Relaxed structures: Sc4AsS4

A uniaxial stress strained Sc4AsS4 along [100]. Positive strain is tensile. Indices refer to the conventional cell of the ordered crystal (C2/m). The atoms and the rest of the lattice relaxed, so that the only stress is the imposed one.

Sc4AsS4 (C2/m), relaxed in r2SCAN+D3(BJ)-ATM:
{"group": "C2/m", "cell": {"a": 12.362, "b": 3.712, "c": 9.118, "beta": 120.09}, "sites": [["As", "2a", 0, 0, 0], ["S", "4i", 0.1057, 0.5, 0.3962], ["S", "4i", 0.2022, 0, 0.8031], ["Sc", "4i", 0.0971, 0.5, 0.8904], ["Sc", "4i", 0.2063, 0, 0.3087]]}

Sc4AsS4 (C2/m), +1.5% uniaxial strain along [100], relaxed in r2SCAN:
{"group": "C2/m", "cell": {"a": 12.623, "b": 3.714, "c": 9.187, "beta": 120.6}, "sites": [["As", "2a", 0, 0, 0], ["S", "4i", 0.1082, 0.5, 0.3946], ["S", "4i", 0.2025, 0, 0.8046], ["Sc", "4i", 0.0962, 0.5, 0.8899], ["Sc", "4i", 0.2069, 0, 0.3076]]}

Sc4AsS4 (C2/m), +1.5% uniaxial strain along [100], relaxed in PBEsol:
{"group": "C2/m", "cell": {"a": 12.453, "b": 3.666, "c": 9.062, "beta": 120.5}, "sites": [["As", "2a", 0, 0, 0], ["S", "4i", 0.1059, 0.5, 0.396], ["S", "4i", 0.2018, 0, 0.8022], ["Sc", "4i", 0.0978, 0.5, 0.8905], ["Sc", "4i", 0.2063, 0, 0.3085]]}

Sc4AsS4 (C2/m), +3% uniaxial strain along [100], relaxed in r2SCAN:
{"group": "C2/m", "cell": {"a": 12.81, "b": 3.701, "c": 9.201, "beta": 121.0}, "sites": [["As", "2a", 0, 0, 0], ["S", "4i", 0.1094, 0.5, 0.394], ["S", "4i", 0.2028, 0, 0.8051], ["Sc", "4i", 0.0957, 0.5, 0.8892], ["Sc", "4i", 0.2071, 0, 0.3069]]}

Sc4AsS4 (C2/m), +3% uniaxial strain along [100], relaxed in PBEsol:
{"group": "C2/m", "cell": {"a": 12.637, "b": 3.652, "c": 9.073, "beta": 120.89}, "sites": [["As", "2a", 0, 0, 0], ["S", "4i", 0.1072, 0.5, 0.3955], ["S", "4i", 0.2021, 0, 0.8027], ["Sc", "4i", 0.0973, 0.5, 0.8898], ["Sc", "4i", 0.2064, 0, 0.3078]]}

Sc4AsS4 (C2/m), +4.5% uniaxial strain along [100], relaxed in r2SCAN:
{"group": "C2/m", "cell": {"a": 12.996, "b": 3.688, "c": 9.218, "beta": 121.41}, "sites": [["As", "2a", 0, 0, 0], ["S", "4i", 0.1107, 0.5, 0.3935], ["S", "4i", 0.2031, 0, 0.8056], ["Sc", "4i", 0.0952, 0.5, 0.8886], ["Sc", "4i", 0.2073, 0, 0.3062]]}

Sc4AsS4 (C2/m), +4.5% uniaxial strain along [100], relaxed in PBEsol:
{"group": "C2/m", "cell": {"a": 12.821, "b": 3.639, "c": 9.086, "beta": 121.28}, "sites": [["As", "2a", 0, 0, 0], ["S", "4i", 0.1085, 0.5, 0.3949], ["S", "4i", 0.2023, 0, 0.8033], ["Sc", "4i", 0.0968, 0.5, 0.8891], ["Sc", "4i", 0.2067, 0, 0.3071]]}

Sc4AsS4 (C2/m), +4.5% uniaxial strain along [100], relaxed in r2SCAN+D3(BJ)-ATM:
{"group": "C2/m", "cell": {"a": 12.917, "b": 3.672, "c": 9.157, "beta": 121.27}, "sites": [["As", "2a", 0, 0, 0], ["S", "4i", 0.1095, 0.5, 0.3948], ["S", "4i", 0.2029, 0, 0.8045], ["Sc", "4i", 0.0956, 0.5, 0.8883], ["Sc", "4i", 0.2067, 0, 0.3065]]}

Sc4AsS4 (C2/m), +4.5% uniaxial strain along [100], other dimensions held, relaxed in r2SCAN:
{"group": "C2/m", "cell": {"a": 12.996, "b": 3.728, "c": 9.282, "beta": 121.32}, "sites": [["As", "2a", 0, 0, 0], ["S", "4i", 0.1116, 0.5, 0.3921], ["S", "4i", 0.2033, 0, 0.8067], ["Sc", "4i", 0.0949, 0.5, 0.8893], ["Sc", "4i", 0.2078, 0, 0.3063]]}

Sc4AsS4 (C2/m), +4.5% uniaxial strain along [100], other dimensions held, relaxed in PBEsol:
{"group": "C2/m", "cell": {"a": 12.821, "b": 3.68, "c": 9.157, "beta": 121.22}, "sites": [["As", "2a", 0, 0, 0], ["S", "4i", 0.1096, 0.5, 0.3932], ["S", "4i", 0.2025, 0, 0.8046], ["Sc", "4i", 0.0965, 0.5, 0.8898], ["Sc", "4i", 0.2074, 0, 0.307]]}
